Relaxed structures: Sc4Se3STe2

Biaxial strain was applied to Sc4Se3STe2 in the (010) plane. Positive strain is tensile. Indices refer to the conventional cell of the ordered crystal (C2). The atoms and the rest of the lattice relaxed, so that the only stress is the imposed one.

Sc4Se3STe2 (C2), relaxed in r2SCAN:
{"group": "C2", "cell": {"a": 6.619, "b": 12.652, "c": 6.619, "beta": 106.52}, "sites": [["S", "2a", 0, 0.5524, 0], ["Sc", "4c", 0.2434, 0.5831, 0.7555], ["Sc", "4c", 0.2481, 0.4203, 0.248], ["Se", "2a", 0, 0.9389, 0], ["Se", "2b", 0, 0.0628, 0.5], ["Se", "2b", 0, 0.4386, 0.5], ["Te", "2a", 0, 0.2497, 0], ["Te", "2b", 0, 0.7508, 0.5]]}

Sc4Se3STe2 (C2), relaxed in HSE03+SOC:
{"group": "C2", "cell": {"a": 6.613, "b": 12.665, "c": 6.612, "beta": 106.62}, "sites": [["S", "2b", 0, 0.0515, 0.5], ["Sc", "4c", 0.2431, 0.0834, 0.2557], ["Sc", "4c", 0.2481, 0.92, 0.7481], ["Se", "2a", 0, 0.5623, 0], ["Se", "2a", 0, 0.9392, 0], ["Se", "2b", 0, 0.4395, 0.5], ["Te", "2a", 0, 0.2509, 0], ["Te", "2b", 0, 0.7498, 0.5]]}

Sc4Se3STe2 (C2), -2% biaxial strain in the (010) plane, relaxed in r2SCAN:
{"group": "C2", "cell": {"a": 6.487, "b": 12.856, "c": 6.487, "beta": 106.52}, "sites": [["S", "2b", 0, 0.0519, 0.5], ["Sc", "4c", 0.2433, 0.0843, 0.2556], ["Sc", "4c", 0.2482, 0.9189, 0.7482], ["Se", "2a", 0, 0.5624, 0], ["Se", "2a", 0, 0.9393, 0], ["Se", "2b", 0, 0.4396, 0.5], ["Te", "2a", 0, 0.2508, 0], ["Te", "2b", 0, 0.7498, 0.5]]}

Sc4Se3STe2 (C2), -2% biaxial strain in the (010) plane, relaxed in PBEsol:
{"group": "C2", "cell": {"a": 6.409, "b": 12.602, "c": 6.409, "beta": 106.94}, "sites": [["S", "2a", 0, 0.5565, 0], ["Sc", "4c", 0.2435, 0.5821, 0.7554], ["Sc", "4c", 0.2484, 0.4214, 0.2483], ["Se", "2a", 0, 0.934, 0], ["Se", "2b", 0, 0.0679, 0.5], ["Se", "2b", 0, 0.4336, 0.5], ["Te", "2a", 0, 0.25, 0], ["Te", "2b", 0, 0.751, 0.5]]}

Sc4Se3STe2 (C2), -2% biaxial strain in the (010) plane, relaxed in HSE06:
{"group": "C2", "cell": {"a": 6.477, "b": 12.863, "c": 6.477, "beta": 106.63}, "sites": [["S", "2b", 0, 0.0508, 0.5], ["Sc", "4c", 0.2431, 0.0847, 0.2559], ["Sc", "4c", 0.2483, 0.9185, 0.7484], ["Se", "2a", 0, 0.5617, 0], ["Se", "2a", 0, 0.94, 0], ["Se", "2b", 0, 0.4403, 0.5], ["Te", "2a", 0, 0.2508, 0], ["Te", "2b", 0, 0.7499, 0.5]]}

Sc4Se3STe2 (C2), -2% biaxial strain in the (010) plane, relaxed in HSE03+SOC:
{"group": "C2", "cell": {"a": 6.48, "b": 12.868, "c": 6.48, "beta": 106.62}, "sites": [["S", "2b", 0, 0.051, 0.5], ["Sc", "4c", 0.2431, 0.0846, 0.2559], ["Sc", "4c", 0.2483, 0.9186, 0.7483], ["Se", "2a", 0, 0.5619, 0], ["Se", "2a", 0, 0.9398, 0], ["Se", "2b", 0, 0.4401, 0.5], ["Te", "2a", 0, 0.2508, 0], ["Te", "2b", 0, 0.7499, 0.5]]}

Sc4Se3STe2 (C2), -1% biaxial strain in the (010) plane, relaxed in r2SCAN:
{"group": "C2", "cell": {"a": 6.553, "b": 12.749, "c": 6.553, "beta": 106.52}, "sites": [["S", "2b", 0, 0.0522, 0.5], ["Sc", "4c", 0.2434, 0.0837, 0.2556], ["Sc", "4c", 0.2482, 0.9196, 0.7482], ["Se", "2a", 0, 0.5626, 0], ["Se", "2a", 0, 0.9388, 0], ["Se", "2b", 0, 0.4391, 0.5], ["Te", "2a", 0, 0.2508, 0], ["Te", "2b", 0, 0.7498, 0.5]]}

Sc4Se3STe2 (C2), -1% biaxial strain in the (010) plane, relaxed in PBEsol:
{"group": "C2", "cell": {"a": 6.474, "b": 12.501, "c": 6.475, "beta": 106.94}, "sites": [["S", "2b", 0, 0.0567, 0.5], ["Sc", "4c", 0.2435, 0.0816, 0.2553], ["Sc", "4c", 0.2483, 0.922, 0.7482], ["Se", "2a", 0, 0.568, 0], ["Se", "2a", 0, 0.9333, 0], ["Se", "2b", 0, 0.4338, 0.5], ["Te", "2a", 0, 0.251, 0], ["Te", "2b", 0, 0.75, 0.5]]}

Sc4Se3STe2 (C2), -1% biaxial strain in the (010) plane, relaxed in HSE06:
{"group": "C2", "cell": {"a": 6.543, "b": 12.759, "c": 6.543, "beta": 106.63}, "sites": [["S", "2b", 0, 0.0512, 0.5], ["Sc", "4c", 0.2431, 0.0841, 0.2558], ["Sc", "4c", 0.2482, 0.9192, 0.7483], ["Se", "2a", 0, 0.562, 0], ["Se", "2a", 0, 0.9397, 0], ["Se", "2b", 0, 0.4399, 0.5], ["Te", "2a", 0, 0.2508, 0], ["Te", "2b", 0, 0.7499, 0.5]]}

Sc4Se3STe2 (C2), -1% biaxial strain in the (010) plane, relaxed in HSE03+SOC:
{"group": "C2", "cell": {"a": 6.546, "b": 12.764, "c": 6.546, "beta": 106.62}, "sites": [["S", "2b", 0, 0.0513, 0.5], ["Sc", "4c", 0.2431, 0.084, 0.2558], ["Sc", "4c", 0.2482, 0.9193, 0.7482], ["Se", "2a", 0, 0.5621, 0], ["Se", "2a", 0, 0.9395, 0], ["Se", "2b", 0, 0.4398, 0.5], ["Te", "2a", 0, 0.2509, 0], ["Te", "2b", 0, 0.7499, 0.5]]}

Sc4Se3STe2 (C2), +1% biaxial strain in the (010) plane, relaxed in r2SCAN:
{"group": "C2", "cell": {"a": 6.685, "b": 12.556, "c": 6.685, "beta": 106.52}, "sites": [["S", "2a", 0, 0.5526, 0], ["Sc", "4c", 0.2434, 0.5826, 0.7554], ["Sc", "4c", 0.248, 0.4209, 0.2479], ["Se", "2a", 0, 0.9387, 0], ["Se", "2b", 0, 0.0629, 0.5], ["Se", "2b", 0, 0.4383, 0.5], ["Te", "2a", 0, 0.2497, 0], ["Te", "2b", 0, 0.7509, 0.5]]}

Sc4Se3STe2 (C2), +1% biaxial strain in the (010) plane, relaxed in PBEsol:
{"group": "C2", "cell": {"a": 6.605, "b": 12.31, "c": 6.605, "beta": 106.94}, "sites": [["S", "2b", 0, 0.0569, 0.5], ["Sc", "4c", 0.2434, 0.0807, 0.2553], ["Sc", "4c", 0.2481, 0.923, 0.7479], ["Se", "2a", 0, 0.5681, 0], ["Se", "2a", 0, 0.9331, 0], ["Se", "2b", 0, 0.4336, 0.5], ["Te", "2a", 0, 0.2511, 0], ["Te", "2b", 0, 0.7499, 0.5]]}

Sc4Se3STe2 (C2), +1% biaxial strain in the (010) plane, relaxed in HSE06:
{"group": "C2", "cell": {"a": 6.675, "b": 12.564, "c": 6.675, "beta": 106.63}, "sites": [["S", "2a", 0, 0.5516, 0], ["Sc", "4c", 0.2432, 0.583, 0.7556], ["Sc", "4c", 0.248, 0.4205, 0.248], ["Se", "2a", 0, 0.9395, 0], ["Se", "2b", 0, 0.0622, 0.5], ["Se", "2b", 0, 0.4391, 0.5], ["Te", "2a", 0, 0.2498, 0], ["Te", "2b", 0, 0.7509, 0.5]]}

Sc4Se3STe2 (C2), +1% biaxial strain in the (010) plane, relaxed in HSE03+SOC:
{"group": "C2", "cell": {"a": 6.679, "b": 12.569, "c": 6.678, "beta": 106.62}, "sites": [["S", "2a", 0, 0.5517, 0], ["Sc", "4c", 0.2431, 0.5829, 0.7556], ["Sc", "4c", 0.248, 0.4206, 0.248], ["Se", "2a", 0, 0.9393, 0], ["Se", "2b", 0, 0.0624, 0.5], ["Se", "2b", 0, 0.439, 0.5], ["Te", "2a", 0, 0.2498, 0], ["Te", "2b", 0, 0.7509, 0.5]]}

Sc4Se3STe2 (C2), +2% biaxial strain in the (010) plane, relaxed in r2SCAN:
{"group": "C2", "cell": {"a": 6.752, "b": 12.463, "c": 6.751, "beta": 106.52}, "sites": [["S", "2b", 0, 0.0527, 0.5], ["Sc", "4c", 0.2434, 0.082, 0.2553], ["Sc", "4c", 0.2479, 0.9216, 0.7478], ["Se", "2a", 0, 0.5629, 0], ["Se", "2a", 0, 0.9382, 0], ["Se", "2b", 0, 0.4385, 0.5], ["Te", "2a", 0, 0.2509, 0], ["Te", "2b", 0, 0.7497, 0.5]]}

Sc4Se3STe2 (C2), +2% biaxial strain in the (010) plane, relaxed in PBEsol:
{"group": "C2", "cell": {"a": 6.671, "b": 12.217, "c": 6.671, "beta": 106.94}, "sites": [["S", "2b", 0, 0.0569, 0.5], ["Sc", "4c", 0.2434, 0.0802, 0.2552], ["Sc", "4c", 0.248, 0.9236, 0.7478], ["Se", "2a", 0, 0.5681, 0], ["Se", "2a", 0, 0.933, 0], ["Se", "2b", 0, 0.4335, 0.5], ["Te", "2a", 0, 0.2511, 0], ["Te", "2b", 0, 0.7498, 0.5]]}

Sc4Se3STe2 (C2), +2% biaxial strain in the (010) plane, relaxed in HSE06:
{"group": "C2", "cell": {"a": 6.741, "b": 12.472, "c": 6.741, "beta": 106.63}, "sites": [["S", "2b", 0, 0.0517, 0.5], ["Sc", "4c", 0.2432, 0.0825, 0.2555], ["Sc", "4c", 0.2479, 0.9211, 0.7479], ["Se", "2a", 0, 0.5623, 0], ["Se", "2a", 0, 0.939, 0], ["Se", "2b", 0, 0.4393, 0.5], ["Te", "2a", 0, 0.2509, 0], ["Te", "2b", 0, 0.7497, 0.5]]}

Sc4Se3STe2 (C2), +2% biaxial strain in the (010) plane, relaxed in HSE03+SOC:
{"group": "C2", "cell": {"a": 6.745, "b": 12.477, "c": 6.744, "beta": 106.62}, "sites": [["S", "2b", 0, 0.0517, 0.5], ["Sc", "4c", 0.2431, 0.0823, 0.2555], ["Sc", "4c", 0.2479, 0.9213, 0.7479], ["Se", "2a", 0, 0.5624, 0], ["Se", "2a", 0, 0.9388, 0], ["Se", "2b", 0, 0.4392, 0.5], ["Te", "2a", 0, 0.2509, 0], ["Te", "2b", 0, 0.7497, 0.5]]}

Sc4Se3STe2 (C2), +2% biaxial strain in the (010) plane, other dimensions held, relaxed in r2SCAN:
{"group": "C2", "cell": {"a": 6.752, "b": 12.652, "c": 6.751, "beta": 106.52}, "sites": [["S", "2b", 0, 0.0504, 0.5], ["Sc", "4c", 0.2433, 0.0829, 0.2554], ["Sc", "4c", 0.2478, 0.9206, 0.7477], ["Se", "2a", 0, 0.5604, 0], ["Se", "2a", 0, 0.9407, 0], ["Se", "2b", 0, 0.4411, 0.5], ["Te", "2a", 0, 0.2508, 0], ["Te", "2b", 0, 0.7496, 0.5]]}

Sc4Se3STe2 (C2), +2% biaxial strain in the (010) plane, other dimensions held, relaxed in PBEsol:
{"group": "C2", "cell": {"a": 6.671, "b": 12.405, "c": 6.671, "beta": 106.94}, "sites": [["S", "2b", 0, 0.0544, 0.5], ["Sc", "4c", 0.2432, 0.0813, 0.2553], ["Sc", "4c", 0.2479, 0.9224, 0.7477], ["Se", "2a", 0, 0.5652, 0], ["Se", "2a", 0, 0.9358, 0], ["Se", "2b", 0, 0.4363, 0.5], ["Te", "2a", 0, 0.2511, 0], ["Te", "2b", 0, 0.7498, 0.5]]}

Sc4Se3STe2 (C2), +2% biaxial strain in the (010) plane, other dimensions held, relaxed in HSE06:
{"group": "C2", "cell": {"a": 6.741, "b": 12.66, "c": 6.741, "beta": 106.63}, "sites": [["S", "2b", 0, 0.0493, 0.5], ["Sc", "4c", 0.2431, 0.0834, 0.2556], ["Sc", "4c", 0.2478, 0.9201, 0.7478], ["Se", "2a", 0, 0.5596, 0], ["Se", "2a", 0, 0.9416, 0], ["Se", "2b", 0, 0.4419, 0.5], ["Te", "2a", 0, 0.2508, 0], ["Te", "2b", 0, 0.7497, 0.5]]}

Sc4Se3STe2 (C2), +2% biaxial strain in the (010) plane, other dimensions held, relaxed in HSE03+SOC:
{"group": "C2", "cell": {"a": 6.745, "b": 12.665, "c": 6.744, "beta": 106.62}, "sites": [["S", "2b", 0, 0.0494, 0.5], ["Sc", "4c", 0.243, 0.0832, 0.2557], ["Sc", "4c", 0.2478, 0.9203, 0.7478], ["Se", "2a", 0, 0.5598, 0], ["Se", "2a", 0, 0.9415, 0], ["Se", "2b", 0, 0.4418, 0.5], ["Te", "2a", 0, 0.2509, 0], ["Te", "2b", 0, 0.7497, 0.5]]}
